Relaxed crystal structures

Cs3Gd(PO4)2 (P21), relaxed in r2SCAN:
{"group": "P2_1", "cell": {"a": 10.356, "b": 10.43, "c": 10.615, "beta": 107.8}, "sites": [["Cs", "2a", 0.0102, 0, 0.2941], ["Cs", "2a", 0.0323, 0.3518, 0.1677], ["Cs", "2a", 0.2718, 0.0663, 0.0656], ["Cs", "2a", 0.285, 0.4807, 0.5211], ["Cs", "2a", 0.3313, 0.599, 0.9571], ["Cs", "2a", 0.475, 0.9006, 0.7199], ["Gd", "2a", 0.1593, 0.1482, 0.6643], ["Gd", "2a", 0.342, 0.7921, 0.3338], ["P", "2a", 0.0962, 0.6712, 0.1447], ["P", "2a", 0.1345, 0.799, 0.5773], ["P", "2a", 0.3616, 0.1394, 0.4242], ["P", "2a", 0.4007, 0.2784, 0.8501], ["O", "2a", 0.0115, 0.2549, 0.499], ["O", "2a", 0.0229, 0.1541, 0.797], ["O", "2a", 0.0551, 0.6167, 0.0048], ["O", "2a", 0.1215, 0.9362, 0.6301], ["O", "2a", 0.1393, 0.8149, 0.1496], ["O", "2a", 0.1992, 0.7087, 0.6919], ["O", "2a", 0.2182, 0.8047, 0.4793], ["O", "2a", 0.2254, 0.6033, 0.2368], ["O", "2a", 0.2695, 0.3437, 0.7601], ["O", "2a", 0.2781, 0.1284, 0.5206], ["O", "2a", 0.2928, 0.2263, 0.3078], ["O", "2a", 0.3673, 0.1318, 0.8339], ["O", "2a", 0.3825, 0.0032, 0.3738], ["O", "2a", 0.435, 0.3185, 0.9942], ["O", "2a", 0.4785, 0.807, 0.2032], ["O", "2a", 0.4957, 0.6923, 0.4989]]}

Cs5GdO4 (P21), relaxed in r2SCAN:
{"group": "P2_1", "cell": {"a": 6.97, "b": 11.096, "c": 7.573, "beta": 101.87}, "sites": [["Cs", "2a", 0.1985, 0, 0.4617], ["Cs", "2a", 0.2195, 0.6472, 0.294], ["Cs", "2a", 0.2227, 0.3052, 0.1422], ["Cs", "2a", 0.273, 0.3214, 0.6531], ["Cs", "2a", 0.2905, 0.9673, 0.9848], ["Gd", "2a", 0.267, 0.6406, 0.802], ["O", "2a", 0.0802, 0.5015, 0.8887], ["O", "2a", 0.0919, 0.7801, 0.6431], ["O", "2a", 0.4378, 0.5522, 0.6273], ["O", "2a", 0.4622, 0.7126, 0.042]]}

Cs5GdO4 (Cm), relaxed in r2SCAN:
{"group": "Cm", "cell": {"a": 7.272, "b": 12.078, "c": 7.494, "beta": 117.85}, "sites": [["Cs", "2a", 0, 0, 0], ["Cs", "4b", 0.0781, 0.3413, 0.1233], ["Cs", "4b", 0.1053, 0.1679, 0.5811], ["Gd", "2a", 0.4945, 0, 0.4989], ["O", "2a", 0.5211, 0, 0.7998], ["O", "2a", 0.7903, 0, 0.486], ["O", "4b", 0.3106, 0.1414, 0.3238]]}

Cs5GdO4 (Cmc21), relaxed in r2SCAN:
{"group": "Cmc2_1", "cell": {"a": 12.114, "b": 7.218, "c": 13.519}, "sites": [["Cs", "4a", 0, 0.2634, 0], ["Cs", "8b", 0.3421, 0.2321, 0.0598], ["Cs", "8b", 0.167, 0.0459, 0.2864], ["Gd", "4a", 0, 0.4799, 0.2498], ["O", "4a", 0, 0.3707, 0.3998], ["O", "4a", 0, 0.7811, 0.2342], ["O", "8b", 0.141, 0.3799, 0.1637]]}

Cs5GdO4 (Pbca), relaxed in r2SCAN:
{"group": "Pbca", "cell": {"a": 14.273, "b": 14.114, "c": 11.463}, "sites": [["Gd", "8c", 0.131, 0.1208, 0.1221], ["Cs", "8c", 0.1426, 0.1355, 0.4472], ["Cs", "8c", 0.3832, 0.1142, 0.2951], ["Cs", "8c", 0.3653, 0.3625, 0.1106], ["Cs", "8c", 0.1069, 0.3639, 0.2951], ["Cs", "8c", 0.374, 0.377, 0.4304], ["O", "8c", 0.2255, 0.2193, 0.2107], ["O", "8c", 0.204, 0.0336, -0.0078], ["O", "8c", 0.0223, 0.2057, 0.0357], ["O", "8c", 0.0685, 0.0266, 0.2561]]}
